Relaxed structures: Fm-3m Cu(111) on I-42d AgGaS2(101)

12 cells of Cu(111) on 2 of AgGaS2(101), with [2-31] along [11-1]; the film is strained by +4.5% and −2.2% in the plane and −0.5% along its normal. The learned potential PET-MAD placed the film on the substrate, for up to three pairs of terminations. DFT then relaxed up to 6 Å on each side of the interface, with the rest of the substrate held and the rest of the film rigid, and the same atoms of each slab alone.

The interface (Ag20Cu72Ga20S40), relaxed in r2SCAN+rVV10:
152
Lattice="-2.8673 5.9002 0 -8.6019 -5.9002 0 0 0 50.4" pbc="T T F"
S -9.953 -2.487 7.364
S -4.218 -2.487 7.364
S -7.013 -4.74 8.16
S -4.146 1.16 8.16
Ga -8.943 -0.838 8.375
Ga -3.208 -0.838 8.375
Ga -5.729 -3.036 8.929
Ga -2.862 2.864 8.929
S -7.047 -1.187 9.49
S -4.18 4.713 9.49
Ag -8.476 -5.085 10.199
Ag -5.608 0.816 10.199
S -7.411 2.475 10.869
S -1.677 2.475 10.869
Ag -8.609 -1.609 11.462
Ag -2.874 -1.609 11.462
S -10.036 0.329 12.316
S -4.301 0.328 12.316
Ga -5.735 -3.854 12.753
Ga -2.867 2.046 12.753
S -6.951 -2.031 13.38
S -4.084 3.87 13.38
Ga -5.735 -0.207 14.006
Ga -2.867 5.693 14.006
S -7.168 1.511 14.443
S -1.434 1.511 14.443
Ag -8.602 -2.46 15.259
Ag -5.735 3.44 15.259
S -10.253 -0.637 15.886
S -4.518 -0.637 15.886
Ag -8.602 1.186 16.512
Ag -2.867 1.186 16.512
S -7.168 -2.785 17.328
S -4.301 3.115 17.328
Ga -5.735 -1.067 17.765
Ga -2.867 4.833 17.765
S -6.951 0.756 18.392
S -1.216 0.756 18.392
Ga -8.602 -3.32 19.018
Ga -5.735 2.58 19.018
S -10.036 -1.603 19.455
S -4.301 -1.603 19.455
Ag -8.602 0.326 20.271
Ag -2.867 0.326 20.271
S -7.386 -3.75 20.898
S -4.518 2.15 20.898
Ag -5.735 -1.927 21.524
Ag -2.867 3.973 21.524
S -7.168 0.002 22.34
S -1.434 0.002 22.34
Ga -8.602 -4.18 22.777
Ga -5.735 1.72 22.777
S -9.818 -2.357 23.403
S -4.084 -2.357 23.403
Ga -8.602 -0.534 24.03
Ga -2.867 -0.534 24.03
S -7.168 -4.716 24.467
S -4.301 1.184 24.467
Ag -5.735 -2.787 25.283
Ag -2.867 3.113 25.283
S -7.386 -0.964 25.91
S -1.651 -0.964 25.91
Ag -8.515 -5.131 26.55
Ag -5.7 0.82 26.552
S -1.349 2.728 27.296
S -7.186 2.715 27.381
Ga -2.885 -1.452 27.75
Ga -8.579 -1.4 27.8
S -4.124 0.331 28.465
S -9.883 0.364 28.519
Ga -2.809 2.157 28.946
Ga -5.806 -3.665 29.077
S -4.071 4.049 29.258
S -7.08 -1.803 29.466
Ag -11.204 -0.003 30.748
Ag -4.729 -0.413 30.831
S -1.859 1.535 30.933
Ag -5.537 3.137 30.929
Ag -9.118 -1.927 30.956
S -7.632 1.707 31.047
Cu -8.305 0.399 32.847
Cu -3.688 1.011 32.843
Cu -5.584 -2.97 32.876
Cu -1.303 -0.01 32.941
Cu -7.773 -4.431 32.975
Cu -3.479 -1.437 33.025
Cu -10.393 -0.967 33.048
Cu -1.538 2.516 32.974
Cu -3.934 3.472 33.022
Cu -7.888 -1.989 33.15
Cu -5.839 -0.532 33.093
Cu -6.055 1.901 33.054
Cu -8.488 -5.722 35.011
Cu -6.317 -4.247 34.957
Cu -8.724 -3.285 35.027
Cu -4.165 -2.78 35.018
Cu -2.009 -1.282 35.007
Cu -8.936 -0.791 35.026
Cu -4.375 -0.284 35.025
Cu -6.854 0.651 35.011
Cu -2.265 1.165 34.964
Cu -4.63 2.146 34.992
Cu -2.476 3.611 35.038
Cu -6.488 -1.816 35.067
Cu -7.274 -3.092 37.047
Cu -2.955 -0.128 37.047
Cu -9.903 0.364 37.033
Cu -5.368 0.856 37.03
Cu -0.832 1.341 37.048
Cu -7.759 1.836 37.049
Cu -3.213 2.318 37.045
Cu -5.583 3.309 37.036
Cu -3.442 4.78 37.045
Cu -9.645 -2.095 37.051
Cu -5.092 -1.596 37.063
Cu -7.5 -0.633 37.058
Cu -7.988 -4.381 39.081
Cu -5.837 -2.906 39.081
Cu -8.227 -1.923 39.081
Cu -3.687 -1.431 39.081
Cu -10.616 -0.94 39.081
Cu -6.076 -0.448 39.081
Cu -1.536 0.044 39.081
Cu -8.466 0.536 39.081
Cu -3.926 1.027 39.081
Cu -6.315 2.011 39.081
Cu -1.775 2.502 39.081
Cu -4.165 3.486 39.081
Cu -8.689 -5.691 41.099
Cu -6.538 -4.216 41.099
Cu -8.928 -3.232 41.099
Cu -4.388 -2.741 41.099
Cu -6.777 -1.757 41.099
Cu -2.237 -1.266 41.099
Cu -9.167 -0.774 41.099
Cu -4.627 -0.282 41.099
Cu -7.016 0.701 41.099
Cu -2.476 1.193 41.099
Cu -4.866 2.176 41.099
Cu -2.715 3.651 41.099
Cu -7.471 -3.063 43.105
Cu -9.861 -2.08 43.105
Cu -5.321 -1.588 43.105
Cu -7.71 -0.605 43.105
Cu -3.17 -0.113 43.105
Cu -10.1 0.378 43.105
Cu -5.56 0.87 43.105
Cu -1.02 1.362 43.105
Cu -7.949 1.853 43.105
Cu -3.409 2.345 43.105
Cu -5.799 3.329 43.105
Cu -3.648 4.804 43.105

The strained slab of Fm-3m Cu(111) alone (Cu72), relaxed in r2SCAN+rVV10:
72
Lattice="-2.8673 5.9002 0 -8.6019 -5.9002 0 0 0 24" pbc="T T F"
Cu -7.766 -4.419 6.968
Cu -5.614 -2.944 6.969
Cu -8.003 -1.96 6.971
Cu -3.462 -1.469 6.97
Cu -10.394 -0.977 6.966
Cu -5.851 -0.485 6.969
Cu -1.307 0.004 6.971
Cu -8.243 0.497 6.968
Cu -3.7 0.989 6.97
Cu -6.094 1.972 6.968
Cu -1.551 2.464 6.968
Cu -3.94 3.447 6.967
Cu -8.467 -5.721 8.979
Cu -6.321 -4.246 8.976
Cu -8.711 -3.263 8.976
Cu -4.17 -2.771 8.978
Cu -6.558 -1.789 8.978
Cu -2.019 -1.298 8.977
Cu -8.95 -0.806 8.976
Cu -4.41 -0.313 8.976
Cu -6.8 0.671 8.976
Cu -2.257 1.161 8.977
Cu -4.647 2.145 8.975
Cu -2.496 3.62 8.975
Cu -7.265 -3.089 10.993
Cu -9.653 -2.106 10.992
Cu -5.114 -1.615 10.994
Cu -7.503 -0.631 10.993
Cu -2.964 -0.14 10.993
Cu -9.894 0.351 10.995
Cu -5.355 0.845 10.993
Cu -0.814 1.335 10.994
Cu -7.745 1.827 10.994
Cu -3.203 2.318 10.993
Cu -5.591 3.302 10.994
Cu -3.442 4.778 10.993
Cu -7.97 -4.391 13.01
Cu -5.82 -2.916 13.01
Cu -8.209 -1.933 13.01
Cu -3.669 -1.441 13.01
Cu -10.598 -0.949 13.01
Cu -6.059 -0.458 13.01
Cu -1.519 0.034 13.01
Cu -8.448 0.526 13.01
Cu -3.908 1.017 13.01
Cu -6.297 2.001 13.01
Cu -1.758 2.493 13.01
Cu -4.147 3.476 13.01
Cu -8.671 -5.701 15.027
Cu -6.52 -4.226 15.027
Cu -8.91 -3.242 15.027
Cu -4.37 -2.751 15.027
Cu -6.759 -1.767 15.027
Cu -2.219 -1.276 15.027
Cu -9.149 -0.784 15.027
Cu -4.609 -0.292 15.027
Cu -6.998 0.691 15.027
Cu -2.458 1.183 15.027
Cu -4.848 2.166 15.027
Cu -2.697 3.641 15.027
Cu -7.453 -3.073 17.034
Cu -9.843 -2.09 17.034
Cu -5.303 -1.598 17.034
Cu -7.692 -0.615 17.034
Cu -3.152 -0.123 17.034
Cu -10.082 0.369 17.034
Cu -5.542 0.86 17.034
Cu -1.002 1.352 17.034
Cu -7.931 1.844 17.034
Cu -3.391 2.335 17.034
Cu -5.781 3.319 17.034
Cu -3.63 4.794 17.034

The interface (Ag20Cu72Ga20S40), relaxed in r2SCAN+rVV10:
152
Lattice="-2.8673 5.9002 0 -8.6019 -5.9002 0 0 0 50.4" pbc="T T F"
S -7.732 -0.214 7.405
S -1.998 -0.214 7.405
Ag -5.916 -1.62 7.866
Ag -3.048 4.28 7.866
Ag -8.883 -4.791 8.649
Ag -6.016 1.109 8.649
S -9.92 -2.531 9.179
S -4.185 -2.531 9.179
Ga -8.521 -0.691 9.443
Ga -2.787 -0.691 9.443
S -9.79 1.09 10.17
S -4.055 1.091 10.17
Ga -5.739 -2.964 10.823
Ga -2.871 2.936 10.823
S -7.176 -1.25 11.24
S -4.309 4.65 11.24
Ag -8.583 -5.236 12.044
Ag -5.715 0.664 12.044
S -7.386 2.476 12.687
S -1.651 2.476 12.687
Ag -8.602 -1.601 13.313
Ag -2.867 -1.601 13.313
S -10.036 0.329 14.13
S -4.301 0.328 14.13
Ga -5.735 -3.854 14.566
Ga -2.867 2.046 14.566
S -6.951 -2.031 15.193
S -4.084 3.87 15.193
Ga -5.735 -0.207 15.819
Ga -2.867 5.693 15.819
S -7.168 1.511 16.256
S -1.434 1.511 16.256
Ag -8.602 -2.46 17.072
Ag -5.735 3.44 17.072
S -10.253 -0.637 17.699
S -4.518 -0.637 17.699
Ag -8.602 1.186 18.325
Ag -2.867 1.186 18.325
S -7.168 -2.785 19.142
S -4.301 3.115 19.142
Ga -5.735 -1.067 19.578
Ga -2.867 4.833 19.578
S -6.951 0.756 20.205
S -1.216 0.756 20.205
Ga -8.602 -3.32 20.831
Ga -5.735 2.58 20.831
S -10.036 -1.603 21.268
S -4.301 -1.603 21.268
Ag -8.602 0.326 22.084
Ag -2.867 0.326 22.084
S -7.386 -3.75 22.711
S -4.518 2.15 22.711
Ag -5.735 -1.927 23.337
Ag -2.867 3.973 23.337
S -7.168 0.002 24.154
S -1.434 0.002 24.154
Ga -8.602 -4.18 24.59
Ga -5.735 1.72 24.59
S -9.818 -2.357 25.217
S -4.084 -2.357 25.217
Ga -8.602 -0.534 25.843
Ga -2.867 -0.534 25.843
S -7.215 -4.772 26.314
S -4.334 1.154 26.29
Ag -5.845 -2.791 27.002
Ag -3.022 3.176 27.006
S -7.343 -0.893 27.705
S -1.65 -0.844 27.727
Ag -5.589 0.85 28.489
Ag -8.36 -5.134 28.596
S -1.403 2.686 28.908
S -7.147 2.79 28.991
Ga -8.618 -1.519 29.473
Ga -2.937 -1.363 29.533
S -4.07 0.412 30.421
S -9.625 0.262 30.45
Ga -2.48 2.184 30.85
Ga -8.065 2.044 30.933
S -7.177 -2.273 31.117
S -4.166 3.987 31.055
Cu -8.783 -2.638 32.839
Cu -9.065 -0.128 32.828
Cu -4.426 0.327 32.79
Cu -6.599 -1.038 32.903
Cu -2.022 -0.65 32.916
Cu -4.772 2.782 32.945
Cu -2.512 4.234 32.927
Cu -8.535 -5.089 32.968
Cu -4.261 -2.13 32.969
Cu -6.897 1.374 32.953
Cu -6.403 -3.564 33.071
Cu -2.214 1.792 33.09
Cu -8.056 -1.295 34.895
Cu -3.499 -0.799 34.906
Cu -10.424 -0.322 34.927
Cu -5.88 0.19 34.882
Cu -3.783 1.64 34.946
Cu -7.849 -3.761 34.991
Cu -5.669 -2.258 35.007
Cu -1.357 0.627 35.007
Cu -8.312 1.14 34.977
Cu -6.141 2.643 34.991
Cu -1.571 3.145 34.985
Cu -3.974 4.086 34.969
Cu -9.267 -3.938 37.014
Cu -7.116 -2.452 37
Cu -9.475 -1.463 36.994
Cu -4.939 -0.968 36.985
Cu -7.325 -0.004 36.971
Cu -2.818 0.487 36.995
Cu -9.742 0.976 37.007
Cu -5.199 1.468 37
Cu -7.586 2.455 37.002
Cu -3.039 2.941 36.997
Cu -5.425 3.943 36.998
Cu -3.259 5.397 37
Cu -8.297 -5.087 39.032
Cu -6.147 -3.612 39.032
Cu -8.536 -2.629 39.032
Cu -3.996 -2.137 39.032
Cu -6.386 -1.154 39.032
Cu -1.846 -0.662 39.032
Cu -8.775 -0.17 39.032
Cu -4.235 0.322 39.032
Cu -6.625 1.305 39.032
Cu -2.085 1.797 39.032
Cu -4.474 2.78 39.032
Cu -2.324 4.255 39.032
Cu -7.596 -3.777 41.049
Cu -9.986 -2.794 41.049
Cu -5.446 -2.302 41.049
Cu -7.836 -1.319 41.049
Cu -3.296 -0.827 41.049
Cu -10.225 -0.336 41.049
Cu -5.685 0.156 41.049
Cu -1.145 0.648 41.049
Cu -8.074 1.14 41.049
Cu -3.535 1.631 41.049
Cu -5.924 2.614 41.049
Cu -3.773 4.09 41.049
Cu -9.053 -3.947 43.056
Cu -6.902 -2.471 43.056
Cu -9.292 -1.488 43.056
Cu -4.752 -0.996 43.056
Cu -7.141 -0.013 43.056
Cu -2.601 0.479 43.056
Cu -9.531 0.97 43.056
Cu -4.991 1.462 43.056
Cu -7.38 2.445 43.056
Cu -2.84 2.937 43.056
Cu -5.23 3.92 43.056
Cu -3.079 5.396 43.056
